Relaxed crystal structures

RuInGa2 (P-421m), relaxed in r2SCAN+rVV10:
{"group": "P-42_1m", "cell": {"a": 6.521, "c": 7.14}, "sites": [["Ru", "4e", 0.3393, 0.8393, 0.7298], ["In", "4e", 0.1637, 0.6637, 0.0203], ["Ga", "4e", 0.1521, 0.6521, 0.4865], ["Ga", "4d", 0, 0, 0.7252]]}

RuInGa2 (P42nm), relaxed in r2SCAN+rVV10:
{"group": "P4_2nm", "cell": {"a": 6.525, "c": 7.199}, "sites": [["Ru", "4c", 0.339, 0.339, 0], ["In", "4c", 0.1618, 0.1618, 0.2707], ["Ga", "4c", 0.1553, 0.1553, 0.7342], ["Ga", "4b", 0, 0.5, 0.0097]]}

RuInGa2 (P21/c), relaxed in r2SCAN+rVV10:
{"group": "P2_1/n", "cell": {"a": 6.515, "b": 6.534, "c": 7.136, "beta": 93.51}, "sites": [["Ru", "4e", 0.3387, 0.3396, 0.9874], ["In", "4e", 0.1491, 0.1485, 0.2499], ["Ga", "4e", 0.8357, 0.8367, 0.2818], ["Ga", "2c", 0, 0.5, 0], ["Ga", "2b", 0.5, 0, 0]]}

RuInGa2 (Pmn21), relaxed in r2SCAN+rVV10:
{"group": "Pmn2_1", "cell": {"a": 7.14, "b": 6.508, "c": 6.537}, "sites": [["Ru", "2a", 0, 0.1128, 0.339], ["Ru", "2a", 0, 0.4314, 0.662], ["In", "4b", 0.2594, 0.8972, 0.1575], ["Ga", "4b", 0.2728, 0.5831, 0.841], ["Ga", "2a", 0, 0.2828, 0.0051], ["Ga", "2a", 0, 0.7644, 0.5]]}

FeInGa2 (P21/c), relaxed in r2SCAN+rVV10:
{"group": "P2_1/n", "cell": {"a": 6.276, "b": 6.297, "c": 6.904, "beta": 93.57}, "sites": [["Fe", "4e", 0.3418, 0.3425, 0.9879], ["In", "4e", 0.1479, 0.1468, 0.2459], ["Ga", "4e", 0.8327, 0.8342, 0.2813], ["Ga", "2c", 0, 0.5, 0], ["Ga", "2b", 0.5, 0, 0]]}
